Relaxed structures: P63/mmc Ru(0001) on Pnma PtSi(100)

7 cells of Ru(0001) on 2 of PtSi(100), with [5-4-10] along [011]; the film is strained by +1.0% and −4.1% in the plane and +0.9% along its normal. The learned potential PET-MAD placed the film on the substrate, for up to three pairs of terminations. DFT then relaxed up to 6 Å on each side of the interface, with the rest of the substrate held and the rest of the film rigid, and the same atoms of each slab alone.

The interface (Pt20Ru42Si20), relaxed in r2SCAN+rVV10:
82
Lattice="3.6061 5.9317 0 -3.6061 5.9317 0 0 0 38.4" pbc="T T F"
Si -2.713 6.442 6.556
Si 0.893 6.442 6.556
Pt -0.911 1.81 7.371
Pt -0.911 7.742 7.371
Pt 0.895 4.213 7.478
Pt 0.895 10.145 7.478
Si -0.907 5.472 8.32
Si 2.699 5.472 8.32
Si 0.897 2.467 9.152
Si 0.897 8.399 9.152
Pt -0.907 7.041 10.208
Pt 2.699 7.041 10.208
Pt -2.712 4.755 10.297
Pt 0.894 4.755 10.297
Si -0.907 3.408 11.172
Si -0.907 9.34 11.172
Si -2.705 6.422 12.038
Si 0.901 6.422 12.038
Pt -0.901 1.819 13.005
Pt -0.901 7.751 13.005
Pt 0.901 4.113 13.062
Pt 0.902 10.044 13.062
Si -0.901 5.441 14.028
Si 2.705 5.441 14.028
Si 0.878 2.476 14.827
Si 0.896 8.422 14.838
Pt 0.871 4.785 15.817
Pt -0.935 7.087 15.788
Pt 2.678 7.086 15.813
Pt -2.725 4.791 15.878
Si -0.907 9.385 16.811
Si -0.91 3.419 16.876
Si 0.969 6.435 17.62
Si -2.616 6.438 17.677
Pt 0.929 4.044 18.56
Pt -0.792 7.754 18.583
Pt -0.817 1.712 18.677
Pt 1.071 10.05 18.692
Si 2.746 5.304 19.345
Si -0.726 5.546 19.469
Ru 0.906 2.105 21.158
Ru -1.653 2.927 21.204
Ru 0.494 4.602 21.236
Ru -2.255 5.457 21.232
Ru -0.131 7.195 21.228
Ru -0.594 9.676 21.178
Ru 2.481 6.417 21.307
Ru 0.401 0.687 23.325
Ru -0.137 3.203 23.275
Ru 1.95 4.901 23.324
Ru -0.645 5.75 23.3
Ru 1.383 7.46 23.343
Ru -1.18 8.288 23.304
Ru 0.893 9.986 23.311
Ru -0.634 9.708 25.448
Ru 0.914 2.096 25.457
Ru -1.656 2.94 25.467
Ru 0.397 4.629 25.452
Ru -2.179 5.476 25.458
Ru 2.457 6.328 25.451
Ru -0.127 7.167 25.458
Ru 0.373 0.66 27.613
Ru -0.142 3.202 27.613
Ru 1.919 4.897 27.613
Ru -0.657 5.744 27.613
Ru 1.403 7.439 27.613
Ru -1.172 8.286 27.613
Ru 0.888 9.981 27.613
Ru 0.906 2.086 29.775
Ru -1.67 2.933 29.775
Ru 0.39 4.628 29.775
Ru -2.185 5.475 29.775
Ru 2.451 6.323 29.775
Ru -0.125 7.17 29.775
Ru -0.64 9.712 29.775
Ru 0.359 0.657 31.853
Ru -0.156 3.199 31.853
Ru 1.904 4.894 31.853
Ru -0.672 5.742 31.853
Ru 1.389 7.436 31.853
Ru -1.187 8.284 31.853
Ru 0.874 9.978 31.853

The strained slab of P63/mmc Ru(0001) alone (Ru42), relaxed in r2SCAN+rVV10:
42
Lattice="3.6061 5.9317 0 -3.6061 5.9317 0 0 0 24" pbc="T T F"
Ru 0.953 2.071 6.701
Ru -1.623 2.918 6.701
Ru 0.438 4.613 6.701
Ru -2.138 5.46 6.701
Ru 2.498 6.308 6.701
Ru -0.078 7.155 6.701
Ru -0.593 9.697 6.701
Ru -0.1 3.185 8.761
Ru 1.96 4.879 8.761
Ru -0.615 5.727 8.761
Ru -3.191 6.574 8.761
Ru 1.445 7.421 8.761
Ru -1.131 8.269 8.761
Ru 0.93 9.964 8.761
Ru 0.945 2.063 10.907
Ru -1.63 2.91 10.907
Ru 0.43 4.605 10.907
Ru -2.146 5.452 10.907
Ru 2.491 6.3 10.907
Ru -0.085 7.147 10.907
Ru -0.6 9.689 10.907
Ru -0.101 3.182 13.068
Ru 1.96 4.876 13.068
Ru -0.616 5.724 13.068
Ru -3.192 6.571 13.068
Ru 1.445 7.418 13.068
Ru -1.131 8.266 13.068
Ru 0.93 9.961 13.068
Ru 0.947 2.065 15.23
Ru -1.629 2.913 15.23
Ru 0.432 4.607 15.23
Ru -2.144 5.455 15.23
Ru 2.493 6.302 15.23
Ru -0.083 7.15 15.23
Ru -0.599 9.692 15.23
Ru -0.115 3.179 17.307
Ru 1.946 4.874 17.307
Ru -0.63 5.721 17.307
Ru -3.206 6.568 17.307
Ru 1.43 7.416 17.307
Ru -1.145 8.263 17.307
Ru 0.915 9.958 17.307
